Relaxed surfaces of Ba3Ru2O7 (I4/mmm)

Miller indices refer to the conventional cell with roughly a = 4.0 Å, c = 21.4 Å. A slab's termination, or an adsorbate's site, needn't be the most stable one. Unless it was free, the lattice is the bulk crystal's, which may come from another functional.

A (001) slab (3 Ba, 7 O and 2 Ru atoms, net moment 4.2 μB), relaxed in r2SCAN:
12
Lattice="4.0319 0 0 0 4.0319 0 0 0 23.8142" pbc="T T F"
O 0 0 7.911
Ba 2.016 2.016 8.027
Ru 0 0 9.881
O 2.016 0 9.87
O 0 2.016 9.87
O 0 0 11.907
Ba 2.016 2.016 11.907
Ru 0 0 13.933
O 2.016 0 13.944
O 0 2.016 13.944
Ba 2.016 2.016 15.788
O 0 0 15.903

A (110) slab (12 Ba, 28 O and 8 Ru atoms, net moment 24 μB), relaxed in r2SCAN:
48
Lattice="5.702 0 0 -2.851 10.6132 0 0 0 27.2039" pbc="T T F"
O 1.5 2.053 8.103
O 1.351 8.56 8.103
Ba 2.851 0 9.243
O 0 0 9.269
Ru 0.096 2.035 9.286
Ba 2.848 3.928 9.292
Ba 0.003 6.685 9.292
Ru 2.755 8.578 9.286
O -0.043 3.994 9.368
O 2.894 6.619 9.368
O 4.192 1.972 10.622
O -1.341 8.641 10.622
O 1.431 2.007 10.891
O 1.42 8.606 10.891
Ba 0 0 12.146
O 2.895 4.017 12.118
O -0.044 6.596 12.118
O 2.851 0 12.2
Ru 2.891 2.012 12.181
Ba 0.016 3.895 12.171
Ba 2.835 6.719 12.171
Ru -0.04 8.601 12.181
O 4.393 2.041 13.552
O -1.542 8.572 13.552
O 1.542 2.041 13.652
O 1.309 8.572 13.652
O 0 0 15.004
Ru 0.04 2.012 15.023
Ba 2.867 3.895 15.033
Ba -0.016 6.719 15.033
Ru 2.811 8.601 15.023
Ba 2.851 0 15.058
O 0.044 4.017 15.086
O 2.807 6.596 15.086
O 4.282 2.007 16.313
O -1.431 8.606 16.313
O 1.341 1.972 16.582
O 1.51 8.641 16.582
O 2.807 3.994 17.836
O 0.043 6.619 17.836
O 2.851 0 17.935
Ru 2.947 2.035 17.917
Ba -0.003 3.928 17.912
Ba 2.854 6.685 17.912
Ru -0.096 8.578 17.917
Ba 0 0 17.961
O 4.351 2.053 19.101
O -1.5 8.56 19.101

A (101) slab (18 Ba, 42 O and 12 Ru atoms, net moment 32 μB), relaxed in r2SCAN:
72
Lattice="8.0638 0 0 -2.0159 10.803 0 0 0 27.6832" pbc="T T F"
Ba -0.003 10.479 8.065
O 0.117 1.718 8.287
O 3.914 1.718 8.288
Ba 6.046 3.324 8.617
Ba 2.018 3.509 8.747
O 2.026 6.104 9.235
O 6.038 6.083 9.214
O 0 8.1 9.327
Ru 6.019 7.969 9.445
Ru 2.045 7.988 9.457
O 4.033 8.047 9.508
O 1.943 10.009 9.736
O 6.122 10.004 9.733
Ru -0.024 1.228 10.147
Ru 4.055 1.23 10.149
O 2.015 1.233 10.231
O 6.047 1.278 10.203
O -0.009 3.231 10.552
O 4.039 3.228 10.555
Ba -0.012 5.892 11.117
Ba 4.044 5.872 11.153
O 1.999 7.694 11.603
O 6.065 7.691 11.601
Ba 4.034 9.671 11.728
Ba -0.002 9.651 11.828
O -0.02 0.822 12.143
O 4.052 0.823 12.144
Ba 2.015 2.686 12.561
Ba 6.049 2.706 12.561
O 2.013 5.356 13.166
O 6.051 5.358 13.17
O 0 7.315 13.536
Ru 2.009 7.323 13.526
O 4.032 7.316 13.533
Ru 6.055 7.325 13.528
O 2.016 9.298 13.842
O 6.048 9.298 13.842
O 6.048 0.478 14.147
Ru -0.007 0.468 14.155
O 2.015 0.477 14.15
Ru 4.039 0.47 14.157
O -0.004 2.435 14.513
O 4.035 2.438 14.517
Ba -0.001 5.087 15.122
Ba 4.033 5.108 15.122
O 1.996 6.971 15.539
O 6.068 6.972 15.541
Ba 4.033 8.945 15.855
Ba -0.002 8.925 15.955
O -0.017 0.102 16.082
O 4.049 0.099 16.08
Ba 2.004 1.921 16.53
Ba 6.06 1.901 16.566
O 2.009 4.566 17.128
O 6.057 4.562 17.131
O 0 6.515 17.48
Ru 1.993 6.563 17.534
O 4.033 6.56 17.452
Ru 6.072 6.565 17.536
O 2.089 8.587 17.948
O 5.974 8.592 17.95
O -0.001 10.549 18.175
Ru 1.987 10.609 18.226
Ru 6.076 10.628 18.238
O 4.021 1.69 18.449
O 4.032 10.496 18.356
O 0.01 1.71 18.469
Ba 4.03 4.285 18.936
Ba 0.002 4.469 19.067
O 2.134 6.075 19.395
O 5.931 6.076 19.396
Ba 4.035 8.117 19.618

A (211) slab (18 Ba, 42 O and 12 Ru atoms, net moment 22 μB), relaxed in r2SCAN with the first 26 atoms held:
72
Lattice="9.0156 0 0 2.7047 10.6514 0 0 0 26.4213" pbc="T T F"
Ba 4.508 4.258 11.335
O 9.016 2.391 11.493
Ba 4.508 0.382 11.664
O 2.705 9.024 11.835
Ba 7.212 7.156 11.993
O 7.212 4.451 12.223
O 2.705 2.467 12.392
Ru 7.212 2.464 12.392
O 7.212 0.458 12.562
O 5.409 9.1 12.733
Ru 9.917 9.103 12.733
O 9.917 7.117 12.901
Ba 9.917 4.411 13.131
O 5.409 2.544 13.29
Ba 0.902 0.534 13.461
O 8.114 9.176 13.631
Ba 3.606 7.309 13.79
O 3.606 4.603 14.02
Ru 3.606 2.617 14.189
O 8.114 2.62 14.188
O 3.606 0.61 14.359
Ru 6.311 9.255 14.529
O 10.819 9.252 14.53
O 6.311 7.269 14.698
Ba 6.311 4.563 14.928
O 1.803 2.696 15.087
O 7.012 2.136 7.911
Ba 2.673 0.249 8.274
O 9.752 8.718 8.268
Ba 5.433 6.757 8.556
O 5.238 0.158 8.878
O 0.947 2.12 8.908
Ru 5.506 2.283 8.874
O 5.542 4.233 8.872
Ru 8.12 8.824 9.062
O 3.69 8.817 9.151
O 7.949 6.845 9.261
Ba 8.226 4.072 9.376
Ba 8.083 0.202 9.692
O 3.566 2.257 9.697
O 6.235 8.897 9.944
Ba 10.772 7.079 10.105
O 1.745 4.335 10.508
O 6.263 2.116 10.634
Ru 1.793 2.383 10.568
O 1.814 0.318 10.749
Ru 4.486 8.958 10.901
O 4.513 6.947 11.009
O 9.002 8.955 10.988
Ba 6.44 0.647 15.104
O 4.472 9.308 15.305
Ba 9.113 7.396 15.483
O 8.969 4.785 15.924
O 9.099 0.729 16.131
Ru 9.088 2.737 16.108
O 4.316 2.807 16.12
O 2.805 7.38 16.394
O 6.893 9.435 16.449
Ru 2.788 9.362 16.454
Ba 2.736 4.759 16.662
Ba 2.572 0.848 17.11
O 7.537 2.717 17.313
Ru 5.678 2.697 17.45
Ba 5.402 7.518 17.351
O 5.703 4.672 17.565
O 10.264 9.43 17.555
O 5.506 0.794 17.671
O 1.103 3.112 17.724
Ru 8.386 9.475 17.707
O 3.904 9.451 17.945
O 8.122 7.606 17.984
Ba 8.252 4.912 18.421

A (211) slab (18 Ba, 42 O and 12 Ru atoms, net moment 24 μB), relaxed in r2SCAN with the first 28 atoms held:
72
Lattice="9.0156 0 0 2.7047 10.6514 0 0 0 26.4092" pbc="T T F"
Ba 4.508 4.258 11.164
O 9.016 2.391 11.323
Ba 4.508 0.382 11.493
O 2.705 9.024 11.664
Ba 7.212 7.156 11.823
O 7.212 4.451 12.052
O 2.705 2.467 12.221
Ru 7.212 2.464 12.221
O 7.212 0.458 12.392
O 5.409 9.1 12.562
Ru 9.917 9.103 12.562
O 9.917 7.117 12.731
Ba 9.917 4.411 12.961
O 5.409 2.544 13.119
Ba 0.902 0.534 13.29
O 8.114 9.176 13.461
Ba 3.606 7.309 13.619
O 3.606 4.603 13.849
Ru 3.606 2.617 14.018
O 8.114 2.62 14.018
O 3.606 0.61 14.188
Ru 6.311 9.255 14.359
O 10.819 9.252 14.359
O 6.311 7.269 14.527
Ba 6.311 4.563 14.757
O 1.803 2.696 14.916
Ba 6.311 0.687 15.087
O 4.508 9.329 15.257
Ba 2.518 0.167 8.044
O 9.72 8.807 8.092
Ba 5.437 6.748 8.403
O 0.744 2.054 8.695
O 5.561 4.146 8.678
O 5.166 0.266 8.77
Ru 5.224 2.272 8.928
Ru 8.094 8.835 8.907
O 3.696 8.768 8.956
O 3.358 2.353 9.131
O 7.966 6.851 9.077
Ba 8.261 4.102 9.319
Ba 8.13 0.133 9.664
O 6.238 8.881 9.783
Ba 10.766 7.089 9.918
O 6.558 2.2 10.291
O 1.735 4.332 10.31
Ru 1.757 2.367 10.351
O 1.84 0.322 10.537
Ru 4.504 8.941 10.733
O 4.514 6.905 10.836
O 8.989 8.98 10.82
Ba 9.139 7.391 15.345
O 4.51 2.769 15.749
O 8.992 4.773 15.689
O 9.061 0.754 15.936
Ru 9.036 2.738 15.868
O 2.819 7.381 16.237
Ru 2.785 9.355 16.307
O 6.937 9.497 16.263
O 7.288 2.847 16.699
Ba 2.819 4.637 16.662
Ba 2.589 0.901 17.062
Ba 5.394 7.553 17.214
O 10.257 9.408 17.4
O 0.876 3.032 17.508
O 5.62 4.751 17.536
Ru 8.389 9.492 17.589
O 5.517 0.784 17.725
Ru 5.447 2.767 17.669
O 8.086 7.627 17.823
O 3.857 9.483 17.814
Ba 8.122 4.846 18.215
O 3.829 2.899 18.48

A (213) slab (18 Ba, 42 O and 12 Ru atoms, net moment 24 μB), relaxed in r2SCAN with the first 27 atoms held:
72
Lattice="9.0156 0 0 -0.9016 10.9524 0 0 0 26.1965" pbc="T T F"
Ba 4.508 4.883 11.307
O 1.803 0.891 11.395
Ba 7.212 7.85 11.482
O 0 3.067 11.77
Ru 0.902 9.892 11.892
O 5.409 9.889 11.893
O 7.212 5.219 12.152
Ba 4.508 1.113 12.268
O 0.902 7.96 12.384
O 2.705 3.29 12.644
Ru 7.212 3.287 12.645
O 8.114 10.111 12.766
O 7.212 1.336 13.142
Ba 0.902 5.329 13.055
Ba 3.606 8.296 13.229
O 5.409 3.513 13.517
O 1.803 10.334 13.64
Ru 6.311 10.337 13.639
O 3.606 5.664 13.9
Ba 0.902 1.558 14.015
O 6.311 8.405 14.131
Ru 3.606 3.732 14.392
O 8.114 3.735 14.391
O 4.508 10.557 14.513
Ba 6.311 5.774 14.802
O 3.606 1.781 14.889
Ba 0 8.741 14.976
O -0.359 9.473 6.913
Ba 5.435 6.969 8.146
O 7.033 2.247 8.306
Ru 8.034 8.906 8.369
O 3.572 8.881 8.483
Ba 2.782 0.316 8.833
O 5.529 4.469 8.859
O 8.065 7.042 8.911
Ru 5.517 2.553 9.212
O 0.962 2.349 9.264
O 6.36 9.272 9.312
Ba 8.24 4.355 9.408
O 5.285 0.461 9.62
Ba 1.79 7.4 9.786
O 3.569 2.624 10.016
O 0.065 9.464 10.011
Ru 4.466 9.465 10.058
Ba 8.087 0.684 10.453
O 1.758 4.804 10.479
O 4.549 7.466 10.568
Ru 1.816 2.873 10.842
O 6.254 2.7 10.979
O 2.704 9.638 10.979
O 1.813 4.004 15.273
O 7.174 10.768 15.311
Ru 2.707 10.753 15.44
Ba 6.39 1.899 15.843
O -0.109 6.178 15.799
O 2.755 8.819 15.805
O 1.857 0.039 16.243
Ru 0.034 4.14 16.263
O 4.4 4.049 16.362
Ba 2.637 6.245 16.446
O 0.19 2.134 16.673
Ba 5.327 9.31 16.926
O 4.472 0.306 17.025
Ru 0.003 0.142 17.198
O 7.307 4.166 17.351
Ba 2.645 2.331 17.451
Ru 5.646 4.932 17.517
O 8.098 9.146 17.525
O 1.001 4.748 17.82
O 7.398 0.408 17.975
O 5.197 6.627 17.954
Ba 8.31 6.728 18.24

A (100) slab (18 Ba, 42 O and 12 Ru atoms, net moment 32 μB), relaxed in r2SCAN with the first 24 atoms held:
72
Lattice="4.0319 0 0 0 21.2264 0 0 0 25.8797" pbc="T T F"
O 0 0 11.932
Ru 0 2.014 11.932
O 2.016 2.017 11.932
O 0 4.007 11.932
Ba 0 6.723 11.932
O 2.016 8.597 11.932
Ba 0 10.613 11.932
O 2.016 12.63 11.932
Ba 0 14.504 11.932
O 0 17.219 11.932
Ru 0 19.213 11.932
O 2.016 19.21 11.932
Ba 2.016 0 13.948
O 0 2.017 13.948
Ba 2.016 3.891 13.948
O 2.016 6.606 13.948
O 0 8.597 13.948
Ru 2.016 8.6 13.948
O 2.016 10.613 13.948
O 0 12.63 13.948
Ru 2.016 12.627 13.948
O 2.016 14.62 13.948
Ba 2.016 17.336 13.948
O 0 19.21 13.948
Ru 0 2.03 7.787
O 2.016 2.002 7.806
O 2.016 8.543 7.847
O 2.016 12.683 7.847
Ru 0 19.196 7.787
O 2.016 19.224 7.806
O 0 0 7.852
O 0 3.943 7.943
O 0 17.283 7.943
Ba 0 6.681 7.963
Ba 0 10.613 8.008
Ba 0 14.546 7.963
Ba 2.016 0 9.745
Ba 2.016 3.822 9.828
O 2.016 6.571 9.813
O 2.016 10.613 9.839
O 2.016 14.655 9.813
Ba 2.016 17.405 9.828
O 0 8.587 9.851
Ru 2.016 8.583 9.854
O 0 12.639 9.851
Ru 2.016 12.643 9.854
O 0 1.99 10.004
O 0 19.237 10.004
O 2.016 8.624 15.876
O 2.016 12.603 15.876
O 0 0 16.041
Ru 0 2.03 16.026
O 2.016 2.026 16.029
Ru 0 19.196 16.026
O 2.016 19.2 16.029
O 0 4.042 16.067
Ba 0 6.791 16.052
Ba 0 10.613 16.134
Ba 0 14.435 16.052
O 0 17.184 16.067
Ba 2.016 0 17.871
Ba 2.016 3.933 17.917
O 2.016 6.67 17.937
O 2.016 14.556 17.937
Ba 2.016 17.294 17.917
O 0 2.07 18.032
O 2.016 10.613 18.028
O 0 19.156 18.032
O 0 8.611 18.074
Ru 2.016 8.583 18.093
O 0 12.615 18.074
Ru 2.016 12.643 18.093

A (118) slab (18 Ba, 42 O and 12 Ru atoms, net moment 24 μB), relaxed in r2SCAN:
72
Lattice="5.702 0 0 2.851 15.5785 0 0 0 27.4935" pbc="T T F"
Ba 2.851 11.833 7.988
O 5.702 11.522 8.065
O 4.341 13.917 8.412
O 7.063 13.917 8.412
Ba 2.851 0.649 8.737
O 1.312 3.277 8.937
O 4.39 3.277 8.937
O 5.702 0.937 8.974
Ru 2.851 4.258 9.008
Ru 5.702 12.994 9.257
O 2.851 5.962 9.653
Ba 5.702 5.689 9.893
O 2.851 9.678 9.887
Ba 5.702 9.716 9.959
Ru 5.702 2.299 10.179
O 4.252 11.981 10.397
O 7.152 11.981 10.397
Ba 2.851 14.437 10.723
O 5.702 14.473 10.746
O 1.448 1.349 11.325
O 4.254 1.349 11.325
Ru 2.851 10.968 11.328
O 5.702 3.879 11.583
O 5.702 7.45 11.743
Ba 2.851 3.516 11.932
Ba 2.851 7.658 11.884
Ru 2.851 0.242 12.266
O 4.289 9.896 12.276
O 7.115 9.896 12.276
Ba 5.702 12.38 12.749
O 2.851 12.333 12.812
O 4.281 14.801 13.234
O 7.123 14.801 13.234
Ru 5.702 8.886 13.271
Ba 5.702 1.484 13.623
O 2.851 5.45 13.707
O 2.851 1.632 13.786
Ba 5.702 5.598 13.871
Ru 2.851 13.775 14.222
O 4.272 7.86 14.259
O 7.132 7.86 14.259
Ba 2.851 10.281 14.745
O 5.702 10.328 14.682
Ru 2.851 6.841 15.227
O 4.264 12.765 15.218
O 7.14 12.765 15.218
Ba 2.851 3.566 15.561
Ba 5.702 15.003 15.609
O 2.851 15.211 15.751
O 5.702 3.204 15.91
O 1.448 5.733 16.169
O 4.254 5.733 16.169
Ru 5.702 11.693 16.165
O 2.851 8.188 16.747
Ba 5.702 8.224 16.77
O 4.301 10.68 17.097
O 7.103 10.68 17.097
Ru 5.702 4.784 17.314
Ba 2.851 12.945 17.535
Ba 5.702 1.393 17.601
O 5.702 12.983 17.606
O 2.851 1.12 17.84
Ru 2.851 9.667 18.236
Ru 2.851 2.825 18.485
O 5.702 6.145 18.519
O 1.312 3.806 18.556
O 4.39 3.806 18.556
Ba 2.851 6.434 18.757
O 4.212 8.744 19.081
O 7.192 8.744 19.081
O 2.851 11.139 19.429
Ba 5.702 10.828 19.506
